Relaxed structures from a DFT study of an O vacancy near the interface of amorphous SiO2 on amorphous InGaZnO4 (model 2)

They can include metastable forms and reference structures, such as a clean host or a free molecule. Learned potentials proposed many of the starting structures, and made any amorphous part.

A reaction's end (Ga20HIn20O149Si35Zn20, charge +1), relaxed in HSE06:
245
Lattice="11 0 0 0 11 0 0 0 26.7144" pbc="T T T"
In 0.017 8.987 0.012
Zn 8.974 1.021 0.143
O 6.874 1.369 0.092
O 3.474 9.036 0.091
O 6.919 3.925 0.425
H 6.439 4.772 0.41
Zn 10.651 3.381 0.634
O 6.72 6.741 0.66
Zn 5.854 0.044 0.993
O 6.7 9.322 0.993
O 9.704 10.431 0.957
Ga 2.49 10.501 1.093
Zn 2.679 7.533 1.211
O 9.743 7.659 1.163
O 9.359 2.29 1.653
O 4.032 6.257 1.692
Zn 2.263 2.561 1.751
O 1.412 9.136 1.794
O 4.178 10.988 1.798
O 0.888 4.033 2.045
O 8.999 5.25 1.977
O 1.569 0.834 2.113
In 8.524 9.16 2.23
Zn 10.78 6.396 2.255
Zn 10.491 0.715 2.437
In 5.772 6.7 2.604
In 7.931 3.406 2.653
O 3.509 3.349 2.911
O 1.542 6.8 2.886
In 2.928 5.276 3.225
O 6.585 2.008 3.358
O 7.524 7.636 3.421
Ga 4.525 10.262 3.493
O 8.918 10.768 3.505
O 6.779 5.079 3.63
Ga 1.619 8.556 3.63
Ga 8.536 5.958 3.748
O 3.512 8.753 3.72
O 6.329 10.191 3.765
In 0.144 3.626 3.93
Zn 4.777 2.405 4.005
O 0.125 1.628 4.196
Zn 1.875 0.801 4.273
O 10.141 6.644 4.314
Ga 7.332 0.656 4.42
O 9.17 4.036 4.36
O 4.48 6.298 4.411
O 3.829 0.635 4.504
O 0.9 9.991 4.602
Zn 10.05 0.065 5.15
O 1.594 4.676 5.089
Zn 6.892 8.692 5.128
Ga 5.757 5.161 5.327
O 4.558 3.693 5.538
Ga 3.716 7.737 5.468
O 1.782 7.777 5.518
O 8.605 1.342 5.615
O 5.032 9.03 5.964
In 0.241 6.378 6.116
O 6.646 6.74 6.125
O 8.339 9.568 6.089
O 6.161 0.975 6.248
Ga 2.795 3.648 6.166
O 2.339 1.848 6.264
In 9.005 3.24 6.392
O 7.045 4.228 6.405
In 4.302 0.086 6.535
Ga 1.094 9.505 6.463
O 0.008 0.005 6.901
O 9.549 5.325 7.037
O 3.956 6.704 7.034
Zn 7.856 0.391 7.293
Zn 6.174 2.694 7.303
O 10.873 3.053 7.34
Ga 7.743 5.807 7.319
O 2.701 9.885 7.262
Ga 0.883 1.525 7.413
O 10.874 8.345 7.43
Zn 5.553 7.758 7.504
Ga 9.049 8.848 7.593
O 2.842 4.153 7.911
O 8.062 2.279 8.13
O 1.048 6.109 8.162
O 8.223 7.393 8.333
Ga 2.958 5.996 8.386
O 4.4 0.636 8.603
Zn 10.925 4.545 8.602
O 8.369 10.129 8.783
Zn 3.325 2.543 8.911
O 5.413 3.087 9.023
O 1.636 1.51 9.089
O 7.187 5.269 9.059
O 5.424 8.769 9.06
Ga 0.648 7.838 9.238
In 3.539 9.719 9.19
O 2.554 7.75 9.543
Ga 8.607 2.704 9.823
O 4.178 5.798 9.82
Ga 8.692 6.204 9.832
Ga 5.655 4.678 9.931
Zn 9.81 10.581 10.047
O 9.497 4.401 10.118
O 0.491 9.591 10.053
O 9.965 1.518 10.181
O 10.3 7.105 10.229
In 5.288 1.371 10.423
In 6.997 8.977 10.351
Ga 0.688 2.001 10.563
O 3.715 2.663 10.874
O 1.05 3.796 10.93
O 7.362 2.168 11.11
O 3.467 10.57 11.072
Ga 3.7 7.083 11.169
O 7.861 7.149 11.194
O 6.084 10.669 11.32
O 8.699 9.754 11.54
Ga 2.749 3.904 11.721
O 5.952 4.777 11.752
In 1.552 10.113 11.765
Zn 10.583 4.674 11.947
O 5.296 7.896 11.898
O 0.921 1.107 12.14
O 3.019 5.676 12.275
In 9.643 7.968 12.265
O 2.694 8.263 12.285
In 7.616 0.417 12.475
Zn 6.937 3.412 12.687
O 10.769 6.329 12.828
In 6.688 6.439 12.805
In 4.371 9.667 12.784
Zn 1.459 7.046 13.195
O 0.294 9.074 13.315
O 6.23 1.855 13.524
O 2.628 3.423 13.49
O 8.087 4.73 13.59
O 10.344 3.456 13.653
O 2.432 10.479 13.82
O 8.949 0.681 13.912
In 0.972 2.119 13.931
O 8.164 7.601 13.858
O 5.601 10.507 14.191
In 3.483 5.087 14.313
O 5.288 6.229 14.445
Si 1.123 9.857 14.508
Si 9.183 4.089 14.628
Si 5.642 1.012 14.785
O 0.159 0.07 15.034
O 2.175 6.507 15.082
O 4.19 1.575 15.237
Si 9.518 10.973 15.208
Si 8.168 8.104 15.397
O 9.001 9.471 15.417
O 8.329 3.034 15.519
O 4.025 8.234 15.644
Si 5.306 7.249 15.741
O 1.679 2.477 15.769
O 9.88 5.017 15.782
O 6.598 8.173 15.818
O 1.432 8.907 15.771
O 6.607 1.165 16.094
Si 2.519 7.761 16.065
Si 3.205 2.428 16.166
O 3.911 4.004 16.223
O 8.818 7.191 16.54
O 9.181 0.78 16.56
Si 7.988 1.866 16.574
O 5.116 6.24 16.991
Si 9.43 5.825 17.112
Si 4.704 4.763 17.483
O 2.545 7.464 17.637
O 3.232 1.927 17.687
O 5.99 3.94 17.91
O 8.339 5.04 18.008
O 7.968 2.42 18.099
O 10.614 6.197 18.148
O 0.788 0.794 18.384
Si 7.443 3.854 18.617
Si 2.065 1.765 18.782
O 3.746 4.834 18.752
O 1.475 3.198 19.238
Si 2.589 7.901 19.191
O 9.894 9.758 19.19
O 2.982 9.45 19.392
Si 10.869 0.045 19.501
Si 10.889 6.539 19.711
O 1.158 7.521 19.807
O 2.906 1.059 19.978
O 3.669 7.068 20.037
O 7.374 3.981 20.237
Si 3.848 5.487 20.235
O 9.913 1.12 20.269
O 9.711 7.417 20.42
O 0.159 5.13 20.49
Si 9.306 8.981 20.528
Si 2.549 10.572 20.482
Si 1.307 3.986 20.639
O 0.953 10.5 20.587
O 5.282 5.359 20.921
O 7.709 9.03 20.873
O 2.679 4.747 21.067
Si 6.463 4.444 21.505
Si 9.373 0.583 21.703
O 1.016 2.819 21.726
O 7.753 0.523 21.806
O 9.804 9.977 21.766
O 3.168 10.373 21.932
Si 7.242 9.992 22.12
O 5.738 3.151 22.157
O 5.654 9.837 22.229
O 7.212 5.25 22.691
O 10.009 1.521 22.849
Si 4.387 10.514 22.946
Si 0.464 2.196 23.097
O 4.807 1.016 23.342
O 8.69 7.326 23.436
Si 5.176 2.553 23.519
O 9.606 4.897 23.508
O 7.837 9.719 23.617
Si 8.283 5.795 23.798
O 1.307 1.097 23.962
O 3.822 3.272 24.097
O 0.543 3.402 24.156
O 0.954 5.956 24.224
O 3.914 9.824 24.312
Si 8.808 8.661 24.354
Si 10.86 4.796 24.499
O 6.329 2.787 24.67
O 3.202 7.289 24.762
O 10.263 9.091 24.813
Si 3.963 8.601 25.339
Si 2.046 6.325 25.354
O 5.526 8.2 25.47
Si 1.101 1.181 25.583
Si 3.308 3.422 25.619
O 8.068 8.285 25.782
O 2.736 4.904 25.871
O 10.67 1.729 26.093
O 10.432 4.807 26.07
O 2.219 2.312 26.18
O 1.465 10.748 26.238
Si 6.161 2.726 26.269
O 4.587 3 26.576
In 8.692 6.018 26.613
O 1.314 7.109 26.559
Si 6.668 8.158 26.568
